Relaxed surfaces of MnAgInTe3 (I-42d)

Miller indices refer to the conventional cell with roughly a = 6.5 Å, c = 38.3 Å. A slab's termination, or an adsorbate's site, needn't be the most stable one. Unless it was free, the lattice is the bulk crystal's, which may come from another functional.

A (103) slab (16 Ag, 16 In, 16 Mn and 48 Te atoms), relaxed in r2SCAN with the first 36 atoms held:
96
Lattice="6.4513 0 0 0 42.7781 0 0 0 25.2884" pbc="T T F"
Te 4.853 5.001 10.793
Te 4.775 19.33 10.836
Te 1.627 26.39 10.793
Te 1.549 40.719 10.836
Te 1.627 12.271 10.879
Te 4.853 33.66 10.879
Mn 0 2.924 11.556
In 3.226 10.05 11.554
In 0 17.186 11.557
Mn 3.226 24.313 11.556
In 0 31.439 11.554
In 3.226 38.575 11.557
Te 4.845 14.968 12.224
Te 1.619 36.357 12.224
Te 4.832 0.856 12.299
Te 1.613 7.876 12.332
Te 1.607 22.245 12.299
Te 4.838 29.265 12.332
Ag 3.226 5.682 12.957
Mn 0 12.888 12.995
Ag 3.226 20.093 13.034
Ag 0 27.071 12.957
Mn 3.226 34.277 12.995
Ag 0 41.482 13.034
Te 1.598 3.533 13.683
Te 4.824 10.816 13.746
Te 1.677 17.869 13.715
Te 4.824 24.922 13.683
Te 1.598 32.205 13.746
Te 4.902 39.258 13.715
Mn 3.226 1.461 14.434
Ag 3.226 15.645 14.395
Mn 0 22.85 14.434
Ag 0 37.034 14.395
Ag 0 8.667 14.472
Ag 3.226 30.056 14.472
Te 1.059 20.677 7.551
Te 4.285 42.066 7.551
Te 1.118 6.215 7.665
Te 4.344 27.604 7.665
Te 4.562 13.809 7.853
Te 1.336 35.198 7.853
Ag 3.059 7.866 8.196
Ag 6.284 29.255 8.196
Ag 6.257 0.843 8.283
Ag 3.032 22.232 8.283
Ag 2.808 19.223 8.993
Ag 6.033 40.612 8.993
Ag 5.972 11.89 9.141
Ag 2.747 33.279 9.141
Mn 2.731 4.719 9.197
Mn 5.957 26.108 9.197
Te 4.879 9.384 9.306
Te 1.628 16.482 9.334
Te 1.653 30.773 9.306
Te 4.854 37.871 9.334
Te 1.673 2.265 9.486
Te 4.899 23.654 9.486
Mn 6.259 14.566 9.703
Mn 3.033 35.955 9.703
In 3.354 -0.004 10.073
In 0.047 7.196 10.105
Mn 3.198 14.388 10.066
In 0.128 21.385 10.073
In 3.273 28.585 10.105
Mn 6.424 35.777 10.066
Te 4.899 6.41 15.044
Te 1.638 13.446 15.048
Te 1.674 27.799 15.044
Te 4.863 34.835 15.048
Te 4.962 20.7 15.127
Te 1.737 42.089 15.127
In 6.394 4.124 15.951
Mn 3.192 11.296 15.965
In 0.05 18.44 16.01
In 3.169 25.513 15.951
Mn 6.417 32.685 15.965
In 3.276 39.829 16.01
Mn 2.708 21.094 16.549
Mn 5.934 42.483 16.549
Te 4.653 2.069 16.652
In 2.671 6.917 16.655
Te 1.472 9.356 16.741
In 5.853 14.016 16.667
Te 4.616 16.463 16.706
Te 1.427 23.458 16.652
In 5.897 28.306 16.655
Te 4.698 30.745 16.741
In 2.628 35.405 16.667
Te 1.39 37.852 16.706
Te 4.816 11.93 17.974
Te 1.802 19.089 17.979
Te 1.59 33.319 17.974
Te 5.028 40.478 17.979
Te 1.562 4.867 18.056
Te 4.787 26.256 18.056

A (103) slab (16 Ag, 16 In, 16 Mn and 48 Te atoms), relaxed in r2SCAN with the first 30 atoms held:
96
Lattice="6.4513 0 0 0 42.7781 0 0 0 25.9763" pbc="T T F"
Te 4.845 20.815 11.498
Te 1.619 42.204 11.498
Te 4.832 6.702 11.573
Te 1.613 13.723 11.605
Te 1.607 28.091 11.573
Te 4.838 35.112 11.605
Ag 3.226 11.528 12.23
Ag 0 32.917 12.23
Ag 0 4.551 12.307
Mn 0 18.734 12.269
Ag 3.226 25.94 12.307
Mn 3.226 40.123 12.269
Te 4.902 2.326 12.988
Te 1.598 9.38 12.957
Te 4.824 16.662 13.02
Te 1.677 23.715 12.988
Te 4.824 30.769 12.957
Te 1.598 38.051 13.02
Ag 0 0.102 13.669
Mn 3.226 7.308 13.707
Ag 0 14.513 13.746
Ag 3.226 21.491 13.669
Mn 0 28.697 13.707
Ag 3.226 35.902 13.746
Te 4.838 12.319 14.371
Te 1.607 19.339 14.404
Te 1.613 33.708 14.371
Te 4.832 40.728 14.404
Te 1.619 5.227 14.478
Te 4.845 26.616 14.478
Te 4.867 33.795 7.146
Te 1.606 12.305 7.157
Te 5.101 5.709 7.262
Te 4.567 15.004 8.418
Te 1.178 22.201 8.425
Te 1.34 36.414 8.416
Te 4.647 1.011 8.469
Ag 5.876 3.454 8.462
Te 4.599 29.54 8.549
Te 1.436 8.051 8.557
Mn 2.713 10.453 8.635
Mn 5.917 31.918 8.654
Ag 6.321 16.829 9.04
Ag 3.092 23.886 9.022
Ag 3.106 38.226 9.035
In 0.165 27.612 9.117
In 3.272 6.053 9.313
In 0.057 13.064 9.27
In 3.291 34.478 9.254
Mn 6.04 42.005 9.808
Mn 2.748 20.641 9.881
Te 1.603 3.87 10.107
Te 4.924 10.83 10.13
Te 1.722 32.239 10.126
Te 1.786 18.146 10.236
Te 4.923 25.37 10.162
Te 5.017 39.553 10.229
In 3.223 1.685 10.777
Mn 0.031 8.705 10.792
In 3.335 15.771 10.817
In 6.417 23.113 10.826
Mn 3.255 30.107 10.811
In 0.106 37.163 10.815
In 3.191 2.929 15.151
In 0.11 10.271 15.159
Mn 3.257 17.337 15.184
In 6.45 24.357 15.2
In 3.332 31.657 15.161
Mn 0.03 38.713 15.166
Te 5.012 7.896 15.74
Te 1.791 29.268 15.747
Te 1.697 0.671 15.815
Te 1.698 15.212 15.847
Te 4.948 36.581 15.85
Te 4.83 22.172 15.868
Mn 5.974 5.401 16.095
Mn 2.816 26.816 16.169
In 3.283 12.979 16.707
In 0.047 19.989 16.663
In 0.065 34.342 16.722
Ag 3.096 9.214 16.936
Ag 6.331 30.593 16.941
In 3.391 41.209 16.859
Ag 6.317 2.156 16.955
Mn 5.939 15.59 17.343
Mn 2.691 36.903 17.321
Te 4.662 17.992 17.419
Te 1.374 39.281 17.428
Ag 2.652 22.588 17.514
Te 1.423 25.031 17.508
Te 4.403 3.841 17.551
Te 1.341 11.038 17.558
Te 4.565 32.406 17.56
Te 1.875 20.334 18.714
Te 4.832 13.737 18.82
Te 1.641 35.026 18.83

A (001) slab (16 Ag, 16 In, 16 Mn and 48 Te atoms), relaxed in r2SCAN:
96
Lattice="6.4513 0 0 0 12.9126 0 0 0 52.5419" pbc="T T F"
Te 1.033 2.276 7.267
Te 5.418 4.181 7.267
In 3.226 9.684 8.211
In 3.226 3.228 8.941
Ag 0.485 0.593 9.344
Ag 5.967 5.864 9.344
Te 4.822 8.132 10.316
Te 1.629 11.237 10.316
Te 4.703 1.55 10.643
Te 1.748 4.907 10.643
Mn 0 9.684 11.876
Mn 0 3.228 11.992
Mn 3.379 6.617 12.028
Mn 3.073 12.752 12.028
Te 1.58 1.583 13.506
Te 4.871 4.874 13.506
Te 1.612 8.109 13.466
Te 4.84 11.26 13.466
Ag 3.226 3.228 15.056
Ag 3.226 9.684 15.103
In 0.047 6.479 15.153
In 6.405 12.89 15.153
Te 4.757 1.612 16.744
Te 1.695 4.844 16.744
Te 4.79 8.061 16.744
Te 1.661 11.308 16.744
In 0 3.228 18.313
In 0 9.684 18.332
Ag 3.213 -0.001 18.425
Ag 3.239 6.457 18.425
Te 1.598 1.635 20.003
Te 4.853 4.822 20.003
Te 1.611 8.086 20.001
Te 4.84 11.283 20.001
Mn 6.446 0 21.506
Mn 3.226 3.228 21.505
Mn 0.005 6.456 21.506
Mn 3.226 9.684 21.511
Te 4.82 1.608 23.013
Te 1.631 4.849 23.013
Te 4.827 8.062 23.012
Te 1.625 11.307 23.012
Ag 0 3.228 24.595
Ag 0 9.684 24.598
In 3.222 0 24.687
In 3.229 6.456 24.687
Te 1.61 1.678 26.271
Te 4.841 4.778 26.271
Te 1.615 8.135 26.27
Te 4.836 11.234 26.27
In 6.448 0 27.854
Ag 3.226 3.228 27.943
In 0.003 6.457 27.854
Ag 3.226 9.684 27.946
Te 4.85 1.606 29.53
Te 1.601 4.85 29.53
Te 4.857 8.064 29.528
Te 1.595 11.305 29.528
Mn 3.221 0 31.035
Mn 0 3.228 31.03
Mn 3.231 6.457 31.035
Mn 0 9.684 31.036
Te 1.614 1.629 32.54
Te 4.837 4.827 32.54
Te 1.628 8.091 32.538
Te 4.824 11.278 32.538
Ag 6.438 0.001 34.116
Ag 0.013 6.456 34.116
In 3.226 3.228 34.21
In 3.226 9.684 34.228
Te 4.886 1.604 35.797
Te 1.565 4.852 35.797
Te 4.92 8.068 35.797
Te 1.531 11.301 35.797
In 3.179 0.022 37.388
Ag 0 3.228 37.439
In 3.272 6.434 37.388
Ag 0 9.684 37.486
Te 1.646 8.039 39.036
Te 4.806 11.33 39.036
Te 1.614 1.652 39.076
Te 4.837 4.804 39.076
Mn 6.298 0.16 40.515
Mn 0.153 6.296 40.515
Mn 3.226 9.684 40.55
Mn 3.226 3.228 40.666
Te 4.974 8.006 41.899
Te 1.477 11.363 41.899
Te 4.855 1.675 42.226
Te 1.597 4.781 42.226
Ag 2.742 7.048 43.199
Ag 3.709 12.321 43.199
In 0 9.684 43.601
In 0 3.228 44.33
Te 2.192 8.732 45.275
Te 4.259 10.637 45.275

A (101) slab (16 Ag, 16 In, 16 Mn and 48 Te atoms), relaxed in r2SCAN with the first 36 atoms held:
96
Lattice="6.4513 0 0 0 38.6845 0 0 0 26.8651" pbc="T T F"
In 3.226 5.726 11.177
In 0 25.068 11.177
Te 4.845 17.046 11.471
Te 1.619 36.388 11.471
Mn 0 8.864 11.708
Mn 3.226 28.206 11.708
Te 4.853 0.679 11.953
Te 1.627 20.021 11.953
Ag 3.226 11.912 12.224
Ag 0 31.255 12.224
Te 1.613 3.882 12.566
Te 4.838 23.224 12.566
In 0 15.127 12.768
In 3.226 34.47 12.768
Te 4.824 7.109 13.041
Te 1.598 26.451 13.041
Mn 3.226 18.265 13.299
Mn 0 37.608 13.299
Te 1.607 10.077 13.566
Te 4.832 29.419 13.566
Ag 3.226 1.973 13.816
Ag 0 21.315 13.816
Te 4.775 13.294 14.095
Te 1.549 32.637 14.095
Ag 0 5.274 14.374
Ag 3.226 24.616 14.374
Te 1.607 16.512 14.624
Te 4.832 35.855 14.624
Mn 3.226 8.324 14.891
Mn 0 27.666 14.891
Te 1.598 0.138 15.149
Te 4.824 19.48 15.149
In 0 11.462 15.422
In 3.226 30.804 15.422
Te 4.838 3.365 15.624
Te 1.613 22.707 15.624
Te 1.9 11.656 7.235
Te 5.125 30.998 7.235
Te 5.403 15.206 7.728
Te 2.177 34.549 7.728
Te 1.018 17.066 8.098
Te 4.244 36.408 8.098
Ag 3.116 2.578 8.487
Ag 6.341 21.92 8.487
Te 1.247 0.784 8.638
Te 4.472 20.127 8.638
Ag 6.398 6.465 8.943
In 0.208 12.978 8.928
Ag 3.172 25.807 8.943
In 3.433 32.32 8.928
Te 4.877 4.354 9.288
Te 1.652 23.696 9.288
Mn 2.779 10.52 9.392
Ag 3.219 15.865 9.407
Mn 6.005 29.863 9.392
Ag 6.445 35.207 9.407
Te 1.901 7.909 9.885
Te 5.127 27.252 9.885
Mn 0.01 18.72 10.037
Mn 3.235 38.062 10.037
Te 5.191 10.911 10.414
Te 1.965 30.253 10.414
In 0.175 2.406 10.637
In 3.401 21.748 10.637
Te 1.844 13.972 11.013
Te 5.07 33.314 11.013
Ag 3.379 14.74 16.086
Ag 0.153 34.082 16.086
Te 1.813 6.407 16.158
Te 5.039 25.749 16.158
Mn 0.069 17.801 16.506
Mn 3.295 37.143 16.506
Te 4.969 9.419 16.716
Mn 3.261 17.636 16.728
Te 1.743 28.761 16.716
Mn 0.036 36.978 16.728
In 0.019 1.679 17.151
In 3.245 21.021 17.151
Te 1.378 13.017 17.309
Te 4.604 32.359 17.309
Mn 6.053 6.976 17.537
Mn 2.828 26.318 17.537
Ag 3.265 11.213 17.694
Ag 0.04 30.555 17.694
In 3.285 4.476 17.782
In 0.06 23.819 17.782
Te 5.013 16.086 17.972
Te 1.788 35.428 17.972
Te 1.643 19 18.319
Te 4.869 38.342 18.319
In 5.078 13.183 18.764
In 1.852 32.525 18.764
Te 1.679 2.661 19.071
Te 4.904 22.003 19.071
Te 4.744 5.993 19.529
Te 1.518 25.335 19.529

A (102) slab (16 Ag, 16 In, 16 Mn and 48 Te atoms), relaxed in r2SCAN with the first 40 atoms held:
96
Lattice="6.4513 0 0 0 40.2684 0 0 0 26.6184" pbc="T T F"
Te 1.613 29.329 11.237
Mn 0 4.141 11.297
Mn 0 14.208 11.297
Te 1.677 19.241 11.297
Mn 0 24.274 11.297
Mn 0 34.341 11.297
Te 1.549 39.375 11.297
Te 1.613 9.154 11.357
Te 4.832 2.201 12.328
Ag 3.226 7.071 12.289
Te 4.824 12.265 12.337
Ag 3.226 17.137 12.289
In 3.226 27.288 12.317
Te 4.853 32.395 12.349
In 3.226 37.356 12.318
Te 4.845 22.325 12.357
Te 1.598 5.048 13.315
Te 1.607 15.112 13.324
In 0 20.226 13.335
Te 1.627 25.187 13.303
In 0 30.293 13.335
Te 1.619 35.256 13.295
Ag 0 0.176 13.363
Ag 0 10.242 13.363
Te 4.838 8.159 14.295
Mn 3.226 3.105 14.355
Mn 3.226 13.172 14.355
Te 4.775 18.206 14.355
Mn 3.226 23.24 14.355
Te 4.838 28.253 14.415
Mn 3.226 33.307 14.355
Te 4.902 38.34 14.355
Ag 0 26.17 15.347
Ag 0 36.236 15.347
Te 1.619 1.156 15.415
In 0 6.119 15.375
Te 1.627 11.226 15.407
In 0 16.187 15.375
Te 1.607 21.3 15.386
Te 1.598 31.364 15.394
In 2.161 20.454 6.878
Te 1.52 7.274 7.077
Te 1.597 17.367 7.393
Te 4.364 29.919 7.778
Te 4.299 0.034 7.871
In 5.017 32.6 8.031
Te 4.556 10.134 8.055
Te 4.924 20.672 8.174
Ag 6.247 1.703 8.409
Ag 6.212 12.095 8.575
Mn 2.761 5.792 8.811
In 0.037 8.327 9.116
In 6.258 18.532 9.173
Te 1.361 23.423 9.206
Te 1.69 3.296 9.332
Te 1.833 13.506 9.335
Te 1.357 33.188 9.293
Ag 6.032 39.032 9.475
Mn 2.417 16.215 9.607
Ag 5.947 28.865 9.619
Mn 3.706 34.064 10.022
Ag 3.094 21.381 10.129
Ag 3.33 31.179 10.092
In 3.288 1.112 10.221
Te 4.966 6.168 10.287
In 3.222 11.195 10.292
Te 4.992 16.237 10.302
Te 4.818 26.218 10.274
Te 4.949 36.401 10.305
Mn 3.145 24.183 10.917
Te 4.954 3.879 16.342
Te 5.008 24.032 16.265
Te 5.007 34.114 16.254
Te 4.84 14.07 16.364
In 3.216 9.084 16.494
Ag 3.093 18.991 16.486
Ag 3.146 29.156 16.491
In 3.208 39.23 16.465
Mn 5.962 1.457 17.011
Mn 5.935 11.631 16.971
Ag 3.08 15.859 17.217
Ag 3.033 5.391 17.276
Mn 6.347 21.911 17.445
Mn 6.334 32.024 17.454
Te 1.268 7.276 17.603
Te 1.049 17.448 17.626
Te 1.493 27.15 17.57
In 2.785 34.954 17.644
Te 1.373 37.289 17.61
In 2.775 24.796 17.693
Te 4.892 39.92 18.529
Te 4.681 10.037 18.598
Te 4.19 20.64 18.605
Te 4.157 30.791 18.639
Te 2.156 22.488 19.202
Te 2.132 32.661 19.186
